Relaxed point defects in Y5Sb4 (Cmce)

Each is one defect in a periodic cell, named by the atoms that it adds and removes. Nearby atoms may have rearranged, and its site needn't be the most stable one. Unless it was free, the lattice is the bulk crystal's, which may come from another functional.

One Y vacancy (Sb24Y29, net moment 10.9 μB), relaxed in r2SCAN:
53
Lattice="0 -8.1728 8.1846 7.6378 12.2592 0 -7.6378 12.2592 0" pbc="T T T"
Sb -3.069 8.166 0.026
Y 0 8.175 0.016
Sb 3.069 8.166 0.026
Sb -4.572 12.259 0
Sb 4.572 12.259 0
Sb 0 2.922 1.188
Sb 0 11.089 1.178
Sb 0 19.243 1.16
Y -2.079 5.378 1.315
Y 2.079 5.378 1.315
Y -5.594 9.544 1.251
Y 5.594 9.544 1.251
Y -2.104 13.584 1.311
Y 2.104 13.584 1.311
Y -2.01 1.22 2.723
Y 2.01 1.22 2.723
Y -2.1 9.494 2.797
Y 2.1 9.494 2.797
Y -2.088 17.663 2.775
Y 2.088 17.663 2.775
Sb 0 -1.211 2.94
Sb 0 7.002 2.926
Sb 0 15.175 2.903
Y 0 -4.086 4.092
Sb -3.07 4.038 4.077
Sb 3.07 4.038 4.077
Y 0 4.076 4.095
Sb -4.59 8.173 4.092
Sb 4.59 8.173 4.092
Sb -3.07 12.308 4.108
Y 0 12.27 4.089
Sb 3.07 12.308 4.108
Sb 0 17.557 5.245
Sb 0 1.171 5.281
Sb 0 9.343 5.259
Y -2.088 -1.317 5.409
Y 2.088 -1.317 5.409
Y -2.1 6.852 5.388
Y 2.1 6.852 5.388
Y -2.01 15.125 5.461
Y 2.01 15.125 5.461
Y -2.104 2.762 6.873
Y 2.104 2.762 6.873
Y -5.594 6.802 6.933
Y 5.594 6.802 6.933
Y -2.079 10.967 6.87
Y 2.079 10.967 6.87
Sb 0 -2.897 7.024
Sb 0 5.257 7.006
Sb 0 13.424 6.997
Sb -3.069 8.18 8.159
Y 0 8.171 8.168
Sb 3.069 8.18 8.159

One Sb vacancy (Sb23Y30, net moment 15.7 μB), relaxed in r2SCAN:
53
Lattice="0 -8.1728 8.1846 7.6378 12.2592 0 -7.6378 12.2592 0" pbc="T T T"
Sb -3.063 8.17 0.009
Y 0 8.16 0.033
Sb 3.063 8.17 0.009
Sb -3.057 16.335 0.003
Sb 3.057 16.335 0.003
Y 0 24.514 0
Sb 0 11.046 1.142
Sb 0 2.901 1.196
Sb 0 19.264 1.188
Y -2.089 5.382 1.305
Y 2.089 5.382 1.305
Y -5.581 9.501 1.328
Y 5.581 9.501 1.328
Y -2.07 13.523 1.272
Y 2.07 13.523 1.272
Y -2.133 1.307 2.756
Y 2.133 1.307 2.756
Y -2.091 9.486 2.791
Y 2.091 9.486 2.791
Y -2.093 17.657 2.785
Y 2.093 17.657 2.785
Sb 0 6.987 2.922
Sb 0 15.161 2.901
Sb 0 -1.041 3.046
Y 0 -4.075 4.092
Sb -3.055 4.078 4.083
Y 0 4.082 4.085
Sb 3.055 4.078 4.083
Sb -4.578 8.181 4.1
Sb 4.578 8.181 4.1
Sb -3.044 12.266 4.1
Y 0 12.257 4.088
Sb 3.044 12.266 4.1
Sb 0 9.348 5.267
Sb 0 17.536 5.264
Y -2.118 -1.308 5.399
Y 2.118 -1.308 5.399
Y -2.093 6.862 5.401
Y 2.093 6.862 5.401
Y -2.071 15.054 5.384
Y 2.071 15.054 5.384
Y -2.038 2.703 6.789
Y 2.038 2.703 6.789
Y -5.552 6.865 6.879
Y 5.552 6.865 6.879
Y -2.08 10.962 6.892
Y 2.08 10.962 6.892
Sb 0 -2.875 7.013
Sb 0 5.24 6.979
Sb 0 13.444 7.02
Sb -4.553 4.059 8.149
Sb 4.553 4.059 8.149
Y 0 8.171 8.183
